Relaxed structures from a DFT study of the aqueous cleavage of the Sn-O bond of Sn(OH)3-OIn(OH)2(H2O) (a cluster model of an oxide of In, Ga, Zn or Sn, such as IGZO or ITO) by OH⁻; 3 further explicit waters, hydrolysis

They can include metastable forms and fragments. Learned potentials proposed many of the starting structures.

The reactants' complex (14 H, 1 In, 11 O and 1 Sn atoms, charge -1, singlet), relaxed in B3LYP-D4 in a continuum of water:
27
pbc="F F F"
O 1.804 1.24 -1.952
In 1.081 -0.733 -1.673
O 1.219 -1.563 -3.562
O -0.031 -2.701 -1.113
O -0.764 0.126 -0.916
Sn -1.328 0.195 1.143
O -1.529 0.313 3.18
O -1.251 2.241 0.857
O -1.11 -1.855 1.094
O -3.317 -0.011 0.702
O 2.242 -1.188 0.024
O 1.425 2.619 0.334
O 0.858 0.294 1.613
H 2.728 1.226 -2.241
H 1.598 -0.904 -4.163
H -0.487 -2.456 -0.24
H -0.741 -2.916 -1.737
H -2.465 0.209 3.413
H -1.521 2.697 1.669
H -0.656 -2.18 1.887
H -3.704 0.857 0.513
H 2.199 -2.137 0.217
H 1.198 1.174 1.291
H -0.894 1.005 -1.305
H 0.442 2.677 0.417
H 1.419 -0.377 1.08
H 1.584 2.147 -0.534

The products' complex (14 H, 1 In, 11 O and 1 Sn atoms, charge -1, singlet), relaxed in B3LYP-D4 in a continuum of water:
27
pbc="F F F"
O -0.327 -2.077 -0.812
In -1.197 -0.367 -1.633
O 0.851 0.17 -2.481
O -3.119 -1.038 -0.455
O -1.376 1.393 -0.549
Sn 1.758 0.469 1.391
O 1.219 1.244 3.216
O 1.2 2.151 0.395
O 2.449 -0.138 -0.483
O 0.439 -1.041 1.579
O -2.068 -0.471 -3.499
O -2.067 0.158 1.757
O 3.604 0.268 2.185
H 0.463 -2.313 -1.32
H 1.516 0.073 -1.709
H -2.9 -0.769 0.477
H -3.221 -2.003 -0.438
H 0.258 1.364 3.255
H 0.961 2.84 1.035
H 2.75 -1.059 -0.469
H 0.242 -1.47 0.701
H -3.023 -0.603 -3.399
H 0.912 1.092 -2.777
H -0.478 1.719 -0.323
H -1.854 0.776 1.005
H 4.225 -0.034 1.504
H -1.216 -0.335 1.848
